Relaxed point defects in Ru4TeSe7 (Pm)

Each is one defect in a periodic cell, named by the atoms that it adds and removes. Nearby atoms may have rearranged, and its site needn't be the most stable one. Unless it was free, the lattice is the bulk crystal's, which may come from another functional.

One Ru vacancy (Ru15Se28Te4, charge +2), loosely relaxed in r2SCAN+rVV10:
47
Lattice="-9.8864 0 -0.0892 -4.9102 7.5734 5.9862 4.9102 7.5734 -5.9862" pbc="T T T"
Te -3.984 7.565 -3.772
Te 1.015 7.563 -3.779
Ru -7.413 5.633 -3.065
Ru -7.407 9.494 -3.054
Ru -2.468 5.616 -3.026
Ru -2.457 9.523 -3.022
Se -5.945 3.792 -2.291
Se -1.092 7.578 -2.256
Se -5.957 11.348 -2.283
Se -0.974 3.776 -2.248
Se -6.049 7.567 -2.175
Se -0.975 11.368 -2.248
Se -8.453 1.897 -0.865
Se -8.457 13.259 -0.871
Se -3.52 1.91 -0.79
Se -3.419 5.59 -0.82
Se -8.455 5.665 -0.838
Se -8.457 9.49 -0.828
Se -3.402 9.574 -0.809
Se -3.517 13.252 -0.798
Ru -9.864 3.752 -0.089
Ru -9.869 11.391 -0.081
Ru -4.935 3.867 -0.041
Ru -0.027 7.57 -0.047
Ru -4.927 11.278 -0.037
Se -6.389 1.888 0.682
Se -1.445 1.893 0.748
Se -6.457 5.555 0.742
Se -1.413 5.637 0.717
Se -1.416 9.491 0.725
Se -6.383 13.24 0.676
Se -1.437 13.238 0.745
Se -6.429 9.555 0.754
Te -3.963 7.58 2.031
Se -8.841 3.765 2.182
Se -3.869 3.794 2.217
Te -8.861 7.562 2.17
Se -3.873 11.349 2.212
Se -8.836 11.37 2.179
Ru -7.4 5.607 2.951
Ru -2.458 5.653 2.961
Ru -7.383 9.525 2.956
Ru -2.445 9.503 2.977
Se -10.983 7.576 3.673
Se -6.002 7.573 3.72
Ru -9.891 7.57 5.891
Ru -4.943 7.572 5.938

One Ru vacancy (Ru15Se28Te4, charge +4), loosely relaxed in r2SCAN+rVV10:
47
Lattice="-9.8864 0 -0.0892 -4.9102 7.5734 5.9862 4.9102 7.5734 -5.9862" pbc="T T T"
Te -3.956 7.489 -3.763
Te 1.014 7.558 -3.776
Ru -7.401 5.642 -3.06
Ru -2.477 5.359 -3.037
Ru -7.39 9.502 -3.049
Ru -2.467 9.471 -3.015
Se -6.001 3.778 -2.251
Se -1.102 7.518 -2.251
Se -5.943 11.354 -2.297
Se -1.005 11.374 -2.267
Se -0.835 3.768 -2.204
Se -6.032 7.537 -2.171
Se -8.47 13.248 -0.887
Se -8.428 1.877 -0.843
Se -3.519 1.944 -0.763
Se -3.413 5.534 -0.811
Se -8.429 5.693 -0.822
Se -8.461 9.501 -0.836
Se -3.416 9.565 -0.81
Se -3.515 13.275 -0.804
Ru -9.827 3.758 -0.078
Ru -4.913 11.293 -0.056
Ru -4.949 3.857 -0.017
Ru -0.026 7.572 -0.046
Ru -0.018 11.385 -0.01
Se -6.383 13.203 0.65
Se -6.392 1.868 0.692
Se -6.452 5.557 0.746
Se -1.403 5.628 0.725
Se -1.443 9.468 0.706
Se -6.431 9.608 0.745
Se -1.463 13.255 0.721
Se -1.424 1.9 0.764
Te -3.986 7.61 2.013
Se -8.994 11.374 2.126
Se -8.815 3.762 2.196
Se -3.883 3.79 2.229
Te -8.848 7.633 2.171
Se -3.822 11.358 2.179
Ru -7.391 5.665 2.948
Ru -2.461 5.648 2.954
Ru -2.452 9.489 2.972
Ru -7.374 9.776 2.969
Se -10.98 7.58 3.673
Se -6.024 7.648 3.715
Ru -9.894 7.571 5.892
Ru -4.943 7.569 5.938

One Ru vacancy (Ru15Se28Te4, charge +1, atomic moments summing to 0.9 μB), loosely relaxed in r2SCAN+rVV10:
47
Lattice="-9.8864 0 -0.0892 -4.9102 7.5734 5.9862 4.9102 7.5734 -5.9862" pbc="T T T"
Te -3.981 7.571 -3.777
Te 1.015 7.566 -3.772
Ru -7.415 5.63 -3.065
Ru -7.397 9.493 -3.057
Ru -2.482 5.621 -3.023
Ru -2.461 9.525 -3.02
Se -5.941 3.79 -2.288
Se -0.986 3.784 -2.252
Se -1.101 7.575 -2.253
Se -5.956 11.361 -2.281
Se -6.049 7.567 -2.191
Se -0.982 11.366 -2.249
Se -8.456 1.902 -0.87
Se -8.455 13.256 -0.869
Se -3.518 1.908 -0.79
Se -3.436 5.605 -0.797
Se -8.447 5.659 -0.832
Se -8.447 9.492 -0.827
Se -3.429 9.553 -0.797
Se -3.518 13.247 -0.792
Ru -9.869 3.76 -0.091
Ru -9.868 11.384 -0.085
Ru -4.939 3.834 -0.037
Ru -0.019 7.571 -0.05
Ru -4.934 11.312 -0.03
Se -6.391 1.887 0.685
Se -1.441 1.888 0.74
Se -6.435 5.58 0.741
Se -1.416 5.642 0.711
Se -6.412 9.526 0.74
Se -1.42 9.491 0.711
Se -6.387 13.245 0.684
Se -1.431 13.241 0.743
Te -3.963 7.577 2.037
Se -8.838 3.766 2.177
Se -3.865 3.787 2.217
Te -8.855 7.567 2.166
Se -3.874 11.349 2.211
Se -8.826 11.364 2.174
Ru -7.409 5.606 2.958
Ru -2.46 5.657 2.957
Ru -7.382 9.521 2.962
Ru -2.438 9.504 2.97
Se -10.98 7.575 3.678
Se -6.002 7.567 3.715
Ru -9.887 7.571 5.898
Ru -4.936 7.572 5.933

One Ru vacancy (Ru15Se28Te4, charge +3, atomic moments summing to 0.9 μB), loosely relaxed in r2SCAN+rVV10:
47
Lattice="-9.8864 0 -0.0892 -4.9102 7.5734 5.9862 4.9102 7.5734 -5.9862" pbc="T T T"
Te -3.951 7.495 -3.768
Te 1.015 7.556 -3.777
Ru -7.403 5.636 -3.062
Ru -7.395 9.495 -3.052
Ru -2.478 5.367 -3.038
Ru -2.465 9.47 -3.016
Se -5.945 11.361 -2.3
Se -1.006 11.37 -2.268
Se -5.998 3.775 -2.248
Se -0.845 3.772 -2.2
Se -1.103 7.517 -2.249
Se -6.033 7.551 -2.188
Se -8.47 13.249 -0.889
Se -8.429 1.881 -0.843
Se -3.515 1.943 -0.762
Se -3.424 5.554 -0.803
Se -8.416 5.688 -0.815
Se -8.456 9.502 -0.835
Se -3.433 9.546 -0.801
Se -3.521 13.267 -0.802
Ru -9.829 3.761 -0.075
Ru -4.922 11.31 -0.054
Ru -4.946 3.832 -0.019
Ru -0.02 7.571 -0.046
Ru -0.019 11.384 -0.011
Se -6.389 1.873 0.694
Se -6.424 5.589 0.745
Se -1.409 5.632 0.72
Se -1.449 9.467 0.701
Se -6.427 9.585 0.738
Se -6.386 13.205 0.651
Se -1.463 13.256 0.719
Se -1.421 1.895 0.763
Te -3.986 7.598 2.025
Se -8.987 11.371 2.123
Se -8.81 3.764 2.195
Se -3.877 3.787 2.228
Te -8.844 7.63 2.173
Se -3.83 11.361 2.178
Ru -2.462 5.658 2.95
Ru -7.394 5.663 2.957
Ru -2.455 9.497 2.968
Ru -7.376 9.769 2.972
Se -10.981 7.585 3.674
Se -6.028 7.639 3.717
Ru -9.892 7.57 5.894
Ru -4.938 7.57 5.937

One Te vacancy (Ru16Se28Te3, charge +2), loosely relaxed in r2SCAN+rVV10:
47
Lattice="-9.8864 0 -0.0892 -4.9102 7.5734 5.9862 4.9102 7.5734 -5.9862" pbc="T T T"
Te 1.07 7.504 -3.76
Ru -7.42 5.405 -3.09
Ru -7.37 9.451 -3.074
Ru -2.482 5.669 -2.999
Ru -2.435 9.539 -3.002
Se -5.755 7.51 -2.556
Se -1.125 7.582 -2.252
Se -5.982 11.372 -2.301
Se -5.826 3.776 -2.234
Se -1.104 3.854 -2.21
Se -1.007 11.313 -2.245
Se -8.431 9.438 -0.859
Se -8.487 1.947 -0.809
Se -3.494 1.895 -0.768
Se -8.448 5.653 -0.845
Se -3.501 5.682 -0.773
Se -3.529 9.51 -0.81
Se -3.533 13.231 -0.811
Se -8.486 13.258 -0.84
Ru -4.962 7.583 -0.131
Ru -4.91 3.777 -0.025
Ru -0.019 3.817 0.01
Ru -0.042 7.572 -0.042
Ru 0.008 11.332 -0.018
Ru -4.972 11.376 -0.047
Se -6.374 1.873 0.73
Se -1.429 1.9 0.74
Se -6.366 5.667 0.686
Se -1.453 5.701 0.75
Se -6.402 9.452 0.663
Se -1.443 9.499 0.74
Se -1.437 13.179 0.721
Se -6.434 13.301 0.695
Se -8.79 11.377 2.148
Se -3.842 3.744 2.231
Se -8.862 3.772 2.168
Te -8.841 7.574 2.173
Te -3.913 7.623 2.197
Se -4.021 11.388 2.16
Ru -12.35 5.675 2.92
Ru -12.331 9.715 2.93
Ru -7.368 5.595 2.968
Ru -7.364 9.527 2.981
Se -10.992 7.626 3.698
Se -6.005 7.601 3.817
Ru -9.882 7.572 5.907
Ru -4.97 7.567 5.963

One Te vacancy (Ru16Se28Te3, charge -2, atomic moments summing to 1.6 μB), loosely relaxed in r2SCAN+rVV10:
47
Lattice="-9.8864 0 -0.0892 -4.9102 7.5734 5.9862 4.9102 7.5734 -5.9862" pbc="T T T"
Te 1.04 7.568 -3.772
Ru -7.405 5.634 -3.075
Ru -7.397 9.51 -3.069
Ru -2.45 5.657 -2.998
Ru -2.468 9.486 -3.007
Se -5.782 7.573 -2.518
Se -5.965 3.777 -2.275
Se -1.146 7.572 -2.262
Se -5.963 11.363 -2.277
Se -1.055 3.822 -2.242
Se -1.042 11.311 -2.245
Se -8.454 5.694 -0.863
Se -8.451 9.465 -0.862
Se -8.503 1.887 -0.832
Se -3.513 1.919 -0.787
Se -3.536 5.673 -0.816
Se -3.543 9.472 -0.822
Se -3.512 13.236 -0.793
Se -8.489 13.263 -0.829
Ru -9.886 3.806 -0.085
Ru -4.971 7.571 -0.112
Ru -0.048 7.573 -0.051
Ru -9.883 11.349 -0.089
Ru -4.936 3.784 -0.035
Ru -4.944 11.365 -0.034
Se -6.381 1.872 0.732
Se -6.374 5.676 0.683
Se -1.438 5.672 0.749
Se -6.377 9.464 0.688
Se -1.445 9.474 0.743
Se -6.38 13.273 0.719
Se -1.382 1.889 0.771
Se -1.38 13.252 0.775
Se -8.816 3.767 2.168
Se -3.863 3.776 2.223
Te -8.846 7.571 2.157
Te -3.921 7.566 2.19
Se -8.828 11.398 2.168
Se -3.862 11.378 2.213
Ru -12.336 5.639 2.928
Ru -12.339 9.506 2.913
Ru -7.383 5.622 2.956
Ru -7.385 9.531 2.965
Se -10.971 7.582 3.709
Se -6.027 7.592 3.781
Ru -9.875 7.577 5.904
Ru -4.976 7.567 5.931

One Te vacancy (Ru16Se28Te3, charge -4), loosely relaxed in r2SCAN+rVV10:
47
Lattice="-9.8864 0 -0.0892 -4.9102 7.5734 5.9862 4.9102 7.5734 -5.9862" pbc="T T T"
Te 1.045 7.565 -3.778
Ru -7.421 5.629 -3.06
Ru -7.414 9.513 -3.055
Ru -2.425 5.643 -2.991
Ru -2.439 9.493 -2.995
Se -5.842 7.581 -2.471
Se -5.977 3.773 -2.274
Se -1.153 7.567 -2.262
Se -5.978 11.367 -2.269
Se -1.045 3.802 -2.233
Se -1.052 11.329 -2.237
Se -8.534 1.872 -0.854
Se -8.463 5.691 -0.866
Se -3.564 5.684 -0.854
Se -8.468 9.472 -0.863
Se -3.567 9.463 -0.854
Se -3.518 1.93 -0.788
Se -3.515 13.227 -0.796
Se -8.508 13.287 -0.833
Ru -9.873 3.803 -0.073
Ru -4.989 7.575 -0.111
Ru -0.042 7.575 -0.052
Ru -9.87 11.351 -0.083
Ru -4.951 3.793 -0.047
Ru -4.959 11.355 -0.044
Se -6.368 1.873 0.749
Se -6.374 5.684 0.685
Se -6.38 9.464 0.699
Se -1.436 9.474 0.737
Se -6.361 13.27 0.736
Se -1.316 1.864 0.819
Se -1.409 5.657 0.763
Se -1.317 13.279 0.812
Se -8.792 3.764 2.174
Se -3.863 3.788 2.21
Te -8.856 7.569 2.158
Te -3.905 7.561 2.17
Se -8.813 11.41 2.161
Se -3.847 11.361 2.197
Ru -12.335 5.642 2.935
Ru -7.383 5.63 2.937
Ru -12.326 9.502 2.896
Ru -7.392 9.527 2.959
Se -10.98 7.583 3.726
Se -6.034 7.59 3.753
Ru -9.866 7.577 5.903
Ru -5.011 7.563 5.884

One Te vacancy (Ru16Se28Te3, charge -1, atomic moments summing to 0.8 μB), loosely relaxed in r2SCAN+rVV10:
47
Lattice="-9.8864 0 -0.0892 -4.9102 7.5734 5.9862 4.9102 7.5734 -5.9862" pbc="T T T"
Te 1.038 7.571 -3.77
Ru -7.392 5.638 -3.076
Ru -7.385 9.506 -3.065
Ru -2.476 5.661 -3.011
Ru -2.48 9.483 -3.019
Se -5.754 7.573 -2.529
Se -5.959 3.782 -2.277
Se -1.148 7.567 -2.265
Se -5.958 11.367 -2.279
Se -1.054 3.842 -2.248
Se -1.054 11.305 -2.249
Se -8.447 5.695 -0.857
Se -8.447 9.46 -0.857
Se -8.477 1.905 -0.828
Se -3.516 1.917 -0.79
Se -3.538 5.67 -0.807
Se -3.535 9.481 -0.81
Se -8.482 13.244 -0.83
Se -3.513 13.248 -0.792
Ru -4.969 7.576 -0.105
Ru -0.049 7.569 -0.052
Ru -4.94 3.778 -0.032
Ru 0 3.809 -0.003
Ru -0.003 11.334 0
Ru -4.936 11.375 -0.033
Se -6.397 1.866 0.709
Se -6.374 5.678 0.682
Se -1.448 5.672 0.744
Se -6.372 9.473 0.684
Se -1.448 9.462 0.743
Se -6.397 13.274 0.707
Se -1.397 1.902 0.761
Se -1.403 13.24 0.761
Se -8.824 3.771 2.168
Se -3.867 3.754 2.222
Te -8.838 7.577 2.158
Te -3.922 7.572 2.202
Se -8.832 11.386 2.165
Se -3.861 11.388 2.217
Ru -12.348 5.631 2.925
Ru -12.332 9.507 2.922
Ru -7.383 5.621 2.967
Ru -7.373 9.54 2.97
Se -10.967 7.57 3.698
Se -6.015 7.589 3.807
Ru -9.885 7.576 5.901
Ru -4.955 7.568 5.968

One Te vacancy (Ru16Se28Te3, charge -3, atomic moments summing to 0.8 μB), loosely relaxed in r2SCAN+rVV10:
47
Lattice="-9.8864 0 -0.0892 -4.9102 7.5734 5.9862 4.9102 7.5734 -5.9862" pbc="T T T"
Te 1.046 7.567 -3.778
Ru -7.414 5.632 -3.057
Ru -7.398 9.507 -3.054
Ru -2.455 5.662 -3.01
Ru -2.466 9.477 -3.012
Se -5.817 7.571 -2.469
Se -5.973 3.776 -2.27
Se -1.149 7.567 -2.27
Se -5.968 11.364 -2.274
Se -1.056 3.823 -2.247
Se -1.054 11.318 -2.247
Se -8.459 5.688 -0.858
Se -8.461 9.468 -0.859
Se -8.505 1.877 -0.83
Se -3.513 1.929 -0.786
Se -3.547 5.677 -0.831
Se -3.549 9.469 -0.836
Se -3.51 13.236 -0.789
Se -8.494 13.263 -0.829
Ru -4.968 7.574 -0.1
Ru -0.045 7.57 -0.052
Ru -9.883 11.34 -0.086
Ru -4.941 3.791 -0.036
Ru -0.003 3.802 0.003
Ru -4.949 11.36 -0.04
Se -6.377 1.877 0.725
Se -6.37 5.687 0.691
Se -1.433 5.668 0.748
Se -6.375 9.465 0.695
Se -1.444 9.468 0.739
Se -6.377 13.269 0.707
Se -1.327 1.857 0.808
Se -1.322 13.277 0.811
Se -8.808 3.766 2.164
Se -3.86 3.772 2.218
Te -8.85 7.578 2.156
Te -3.912 7.566 2.192
Se -8.83 11.409 2.159
Se -3.853 11.377 2.203
Ru -12.333 5.638 2.927
Ru -7.391 5.628 2.947
Ru -12.333 9.505 2.913
Ru -7.4 9.544 2.955
Se -10.974 7.582 3.715
Se -6.035 7.595 3.761
Ru -9.876 7.58 5.9
Ru -4.988 7.555 5.892

One Se vacancy (Ru16Se27Te4, charge +2), loosely relaxed in r2SCAN+rVV10:
47
Lattice="-9.8864 0 -0.0892 -4.9102 7.5734 5.9862 4.9102 7.5734 -5.9862" pbc="T T T"
Te -3.903 7.555 -3.825
Te 0.64 7.65 -3.457
Ru -2.507 5.544 -3.074
Ru -2.439 9.514 -3.072
Ru -7.396 9.724 -3.053
Ru 2.439 5.696 -2.975
Se -5.982 3.831 -2.315
Se -6.105 7.642 -2.318
Se -0.944 3.785 -2.247
Se -5.818 11.33 -2.236
Se -1.023 11.361 -2.227
Se -8.447 1.882 -0.861
Se -3.524 1.897 -0.791
Se -8.438 5.661 -0.832
Se -3.511 5.675 -0.844
Se -3.446 9.428 -0.811
Se -8.427 9.546 -0.813
Se -8.452 13.209 -0.85
Se -3.49 13.282 -0.769
Ru -9.858 3.761 -0.091
Ru -4.959 3.794 -0.064
Ru -4.971 7.57 -0.097
Ru 0.027 7.575 -0.07
Ru -9.883 11.38 -0.068
Ru -4.884 11.35 -0.041
Se -6.401 1.902 0.643
Se -1.446 1.91 0.739
Se -1.402 5.631 0.698
Se -6.385 5.678 0.665
Se -6.342 9.491 0.704
Se -1.407 9.455 0.726
Se -6.364 13.195 0.689
Se -1.467 13.292 0.753
Se -8.741 3.741 2.144
Se -3.998 3.795 2.148
Te -8.845 7.555 2.118
Te -3.866 7.516 2.201
Se -8.841 11.373 2.158
Se -3.826 11.354 2.222
Ru -12.32 5.426 2.894
Ru -7.394 5.621 2.938
Ru -12.301 9.469 2.906
Ru -7.388 9.547 2.944
Se -10.943 7.53 3.709
Se -6.011 7.568 3.725
Ru -9.914 7.563 5.933
Ru -4.929 7.573 5.939

One Se vacancy (Ru16Se27Te4, charge -2), loosely relaxed in r2SCAN+rVV10:
47
Lattice="-9.8864 0 -0.0892 -4.9102 7.5734 5.9862 4.9102 7.5734 -5.9862" pbc="T T T"
Te -3.924 7.581 -3.808
Te 0.99 7.553 -3.763
Ru -7.418 5.623 -3.084
Ru -7.42 9.504 -3.075
Ru -2.444 9.527 -3.063
Ru -2.466 5.632 -3.034
Se -5.946 3.775 -2.286
Se -6.069 7.578 -2.293
Se -5.923 11.328 -2.283
Se -0.986 3.796 -2.243
Se -1.158 7.612 -2.208
Se -1.036 11.351 -2.209
Se -8.463 5.674 -0.855
Se -8.465 13.245 -0.862
Se -8.459 1.902 -0.846
Se -3.511 1.909 -0.809
Se -3.512 5.694 -0.816
Se -8.474 9.486 -0.839
Se -3.507 13.229 -0.81
Ru -9.873 3.783 -0.078
Ru -5.029 7.56 -0.098
Ru -9.851 11.37 -0.074
Ru -4.924 3.802 -0.03
Ru -0.007 7.568 -0.039
Ru -4.942 11.344 -0.037
Se -1.577 9.477 0.618
Se -6.362 1.904 0.737
Se -1.432 1.903 0.746
Se -6.352 5.673 0.696
Se -1.397 5.671 0.745
Se -6.332 9.468 0.677
Se -6.342 13.21 0.693
Se -1.413 13.234 0.744
Se -8.799 3.788 2.171
Se -3.86 3.799 2.218
Te -8.844 7.59 2.151
Te -3.874 7.585 2.159
Se -3.841 11.341 2.185
Se -8.805 11.35 2.153
Ru -12.309 5.641 2.901
Ru -7.381 5.649 2.95
Ru -12.323 9.513 2.947
Ru -7.359 9.518 2.948
Se -10.957 7.589 3.705
Se -5.997 7.584 3.736
Ru -9.881 7.556 5.905
Ru -4.946 7.573 5.949

One Se vacancy (Ru16Se27Te4, charge -1, atomic moments summing to 0.8 μB), loosely relaxed in r2SCAN+rVV10:
47
Lattice="-9.8864 0 -0.0892 -4.9102 7.5734 5.9862 4.9102 7.5734 -5.9862" pbc="T T T"
Te -3.918 7.572 -3.816
Te 1.002 7.56 -3.769
Ru -7.414 5.631 -3.083
Ru -7.418 9.509 -3.071
Ru -2.434 9.525 -3.067
Ru -2.463 5.627 -3.036
Se -5.945 3.779 -2.29
Se -6.059 7.588 -2.287
Se -5.921 11.331 -2.277
Se -0.988 3.789 -2.239
Se -1.129 7.596 -2.226
Se -1.002 11.364 -2.233
Se -8.459 1.908 -0.85
Se -8.465 5.679 -0.854
Se -8.46 13.236 -0.854
Se -3.515 1.91 -0.802
Se -3.51 5.686 -0.812
Se -8.473 9.488 -0.837
Se -3.503 13.231 -0.808
Ru -9.875 3.787 -0.079
Ru -5.023 7.554 -0.088
Ru -9.86 11.368 -0.079
Ru -4.936 3.802 -0.026
Ru -0.016 7.573 -0.043
Ru -4.938 11.352 -0.024
Se -1.614 9.477 0.58
Se -6.368 1.901 0.731
Se -1.431 1.9 0.743
Se -6.357 5.682 0.695
Se -1.407 5.677 0.741
Se -6.344 9.467 0.689
Se -6.343 13.205 0.694
Se -1.415 13.234 0.74
Se -8.789 3.791 2.162
Se -3.857 3.796 2.215
Te -8.849 7.587 2.155
Te -3.882 7.58 2.178
Se -8.811 11.349 2.159
Se -3.852 11.35 2.206
Ru -12.312 5.636 2.905
Ru -7.373 5.647 2.948
Ru -12.323 9.513 2.939
Ru -7.365 9.514 2.956
Se -10.962 7.585 3.704
Se -5.999 7.584 3.742
Ru -9.888 7.554 5.91
Ru -4.936 7.574 5.949

One interstitial Ru atom (Ru17Se28Te4, charge +2), relaxed in r2SCAN+rVV10:
49
Lattice="-9.8864 0 -0.0892 -4.9102 7.5734 5.9862 4.9102 7.5734 -5.9862" pbc="T T T"
Te -3.93 7.564 -3.813
Te 1.01 7.563 -3.754
Ru -7.382 9.487 -3.076
Ru -7.41 5.616 -3.036
Ru -2.46 5.658 -3.002
Ru -2.498 9.578 -2.991
Se -6.062 7.533 -2.28
Se -6.003 11.371 -2.339
Se -0.834 11.36 -2.339
Se -5.94 3.79 -2.25
Se -0.998 3.787 -2.235
Se -1.109 7.615 -2.209
Se -3.8 9.423 -0.955
Se -8.418 9.456 -0.853
Se -8.413 13.283 -0.854
Se -3.732 13.285 -0.91
Se -8.478 1.908 -0.826
Se -3.496 1.906 -0.782
Se -8.484 5.668 -0.836
Se -3.501 5.672 -0.787
Ru -2.391 11.283 -0.603
Ru -4.972 0.027 -0.058
Ru -9.88 3.789 -0.077
Ru -4.982 7.536 -0.066
Ru -5.054 11.364 -0.121
Ru -4.909 3.786 -0.038
Ru -0.011 7.573 -0.04
Ru -9.674 11.374 -0.014
Se -6.38 1.916 0.708
Se -1.426 1.876 0.732
Se -6.392 5.645 0.708
Se -1.423 5.694 0.724
Se -6.405 9.428 0.722
Se -6.402 13.283 0.722
Se -1.299 9.569 0.864
Se -1.325 13.157 0.85
Se -8.847 3.79 2.141
Se -3.729 3.787 2.119
Te -8.836 7.57 2.166
Te -3.897 7.583 2.228
Se -8.738 11.359 2.228
Se -3.898 11.358 2.217
Ru -12.294 5.659 2.894
Ru -7.406 5.564 2.993
Ru -12.314 9.529 2.986
Ru -7.368 9.483 2.989
Se -10.97 7.605 3.713
Se -6.014 7.54 3.774
Ru -4.926 7.577 5.95

One interstitial Ru atom (Ru17Se28Te4, charge +4), relaxed in r2SCAN+rVV10:
49
Lattice="-9.8864 0 -0.0892 -4.9102 7.5734 5.9862 4.9102 7.5734 -5.9862" pbc="T T T"
Te -3.934 7.558 -3.815
Te 1 7.567 -3.744
Ru -7.388 9.501 -3.074
Ru -7.41 5.616 -3.027
Ru -2.464 5.648 -3.011
Ru -2.489 9.567 -2.992
Se -0.829 11.362 -2.36
Se -5.932 3.792 -2.251
Se -6.059 7.541 -2.282
Se -5.972 11.367 -2.321
Se -1.002 3.791 -2.223
Se -1.106 7.603 -2.211
Se -3.751 9.4 -0.957
Se -8.427 9.465 -0.86
Se -8.388 13.271 -0.86
Se -3.686 13.321 -0.921
Se -8.475 1.907 -0.826
Se -3.491 1.898 -0.789
Se -8.479 5.673 -0.831
Se -3.497 5.676 -0.789
Ru -2.402 11.316 -0.61
Ru -9.881 3.78 -0.073
Ru -4.991 7.567 -0.067
Ru -9.719 11.398 -0.072
Ru -5.015 11.353 -0.075
Ru -4.907 3.787 -0.043
Ru -0.017 7.586 -0.038
Se -6.374 1.913 0.707
Se -1.425 1.868 0.738
Se -6.393 5.642 0.698
Se -1.429 5.695 0.735
Se -6.414 9.441 0.729
Se -6.4 13.263 0.738
Se -1.342 9.544 0.864
Se -1.38 13.172 0.863
Se -8.844 3.785 2.143
Se -3.729 3.79 2.11
Te -8.838 7.577 2.169
Te -3.902 7.58 2.23
Se -8.766 11.363 2.214
Se -3.911 11.36 2.234
Ru -12.293 5.654 2.905
Ru -7.393 5.567 2.988
Ru -12.311 9.529 2.983
Ru -7.363 9.494 2.977
Se -10.966 7.6 3.715
Se -6.009 7.542 3.768
Ru -9.892 7.574 5.931
Ru -4.928 7.537 5.951

One interstitial Ru atom (Ru17Se28Te4, charge -2), relaxed in r2SCAN+rVV10:
49
Lattice="-9.8864 0 -0.0892 -4.9102 7.5734 5.9862 4.9102 7.5734 -5.9862" pbc="T T T"
Te -3.93 7.566 -3.852
Te 1.03 7.524 -3.793
Ru -7.4 9.482 -3.102
Ru -2.49 9.515 -3.105
Ru -7.374 5.637 -3.002
Ru -2.47 5.657 -3.012
Se -6.017 11.361 -2.356
Se -6.041 7.57 -2.281
Se -5.937 3.792 -2.231
Se -1.007 3.79 -2.243
Se -1.117 7.615 -2.25
Se -1.053 11.373 -2.149
Se -3.748 9.493 -0.994
Se -3.732 13.22 -0.972
Se -8.482 5.657 -0.853
Se -8.435 9.443 -0.877
Se -8.432 13.284 -0.873
Se -8.475 1.922 -0.848
Se -3.512 1.899 -0.797
Se -3.51 5.682 -0.799
Ru -4.989 7.542 -0.081
Ru -0.011 7.55 -0.064
Ru -5.143 11.355 -0.148
Ru -4.91 3.792 -0.04
Ru -0.005 3.782 0.007
Ru -2.456 11.327 -0.038
Ru -9.668 11.362 0.015
Se -6.335 1.913 0.705
Se -1.427 1.888 0.728
Se -6.346 5.655 0.698
Se -1.427 5.676 0.727
Se -6.397 9.433 0.709
Se -6.392 13.274 0.711
Se -1.207 9.495 0.915
Se -1.211 13.21 0.911
Se -8.81 3.788 2.105
Te -8.835 7.57 2.132
Se -3.767 11.356 2.119
Se -3.843 3.783 2.202
Te -3.885 7.602 2.195
Se -8.728 11.357 2.226
Ru -12.313 5.654 2.889
Ru -7.416 5.651 2.868
Ru -12.278 9.495 3.003
Ru -7.38 9.491 2.975
Se -6.027 7.545 3.737
Se -10.966 7.577 3.715
Ru -9.904 7.596 5.909
Ru -4.921 7.601 5.919

One interstitial Ru atom (Ru17Se28Te4, charge -4), loosely relaxed in r2SCAN+rVV10:
49
Lattice="-9.8864 0 -0.0892 -4.9102 7.5734 5.9862 4.9102 7.5734 -5.9862" pbc="T T T"
Te -3.946 7.499 -3.799
Te 1.047 7.554 -3.793
Ru -7.429 5.62 -3.06
Ru -2.465 5.624 -3.051
Ru -7.422 9.511 -3.033
Ru -2.333 9.46 -2.795
Se -1.092 3.811 -2.29
Se -6.104 7.577 -2.264
Se -5.992 3.751 -2.226
Se -1.059 7.52 -2.201
Se -6.007 11.395 -2.215
Se -0.98 11.373 -2.197
Se 0.974 1.903 -1.256
Se -8.488 5.666 -0.85
Se -8.514 13.258 -0.852
Se -3.528 1.897 -0.787
Se -3.566 5.706 -0.829
Se -8.464 9.48 -0.832
Se -3.563 9.465 -0.794
Se -3.527 13.214 -0.804
Ru -0.167 3.935 -0.118
Ru -5.015 7.571 -0.105
Ru -9.861 11.351 -0.063
Ru -0.149 15.026 -0.091
Ru -4.913 3.811 -0.013
Ru 0.004 7.584 -0.017
Ru -4.94 11.354 -0.007
Se -6.368 5.645 0.71
Se -6.381 9.479 0.724
Se -1.388 9.464 0.744
Se -6.351 13.237 0.71
Se -1.429 5.72 0.771
Se -1.446 13.179 0.765
Se -6.209 1.898 0.865
Se -1.277 1.926 0.85
Ru -8.572 1.985 0.885
Te -3.905 7.532 2.144
Se -8.795 3.848 2.196
Se -3.819 3.798 2.198
Te -8.864 7.552 2.197
Se -8.823 11.353 2.175
Se -3.845 11.365 2.16
Ru -12.343 5.654 2.928
Ru -2.404 9.497 2.923
Ru -7.363 5.625 2.981
Ru -7.403 9.493 2.951
Se -6.071 7.548 3.721
Se -11.009 7.606 3.755
Ru -9.866 7.538 5.913

One interstitial Ru atom (Ru17Se28Te4, charge +3, atomic moments summing to 0.9 μB), loosely relaxed in r2SCAN+rVV10:
49
Lattice="-9.8864 0 -0.0892 -4.9102 7.5734 5.9862 4.9102 7.5734 -5.9862" pbc="T T T"
Te -3.934 7.565 -3.816
Te 1.006 7.569 -3.747
Ru -7.376 9.493 -3.075
Ru -7.412 5.614 -3.03
Ru -2.471 5.653 -3.006
Ru -2.493 9.574 -2.992
Se -0.833 11.363 -2.353
Se -6.059 7.534 -2.279
Se -5.987 11.371 -2.328
Se -5.931 3.794 -2.249
Se -1.002 3.793 -2.23
Se -1.111 7.606 -2.214
Se -3.781 9.414 -0.957
Se -8.422 9.46 -0.858
Se -8.398 13.279 -0.855
Se -3.715 13.299 -0.915
Se -8.477 1.906 -0.828
Se -3.493 1.902 -0.786
Se -8.481 5.672 -0.833
Se -3.5 5.675 -0.785
Ru -2.394 11.298 -0.61
Ru -4.977 0.017 -0.055
Ru -9.878 3.785 -0.077
Ru -4.986 7.549 -0.063
Ru -5.033 11.359 -0.098
Ru -4.906 3.786 -0.038
Ru -0.018 7.578 -0.042
Ru -9.695 11.385 -0.041
Se -6.378 1.915 0.708
Se -1.426 1.872 0.732
Se -6.392 5.643 0.705
Se -1.427 5.694 0.73
Se -6.412 9.433 0.723
Se -6.401 13.273 0.732
Se -1.319 9.563 0.865
Se -1.351 13.16 0.858
Se -8.848 3.785 2.141
Se -3.726 3.786 2.116
Te -8.837 7.575 2.165
Te -3.898 7.583 2.232
Se -8.751 11.356 2.218
Se -3.906 11.357 2.226
Ru -12.292 5.657 2.9
Ru -7.405 5.563 2.989
Ru -12.307 9.532 2.987
Ru -7.363 9.488 2.984
Se -10.967 7.601 3.715
Se -6.014 7.538 3.769
Ru -4.93 7.56 5.948
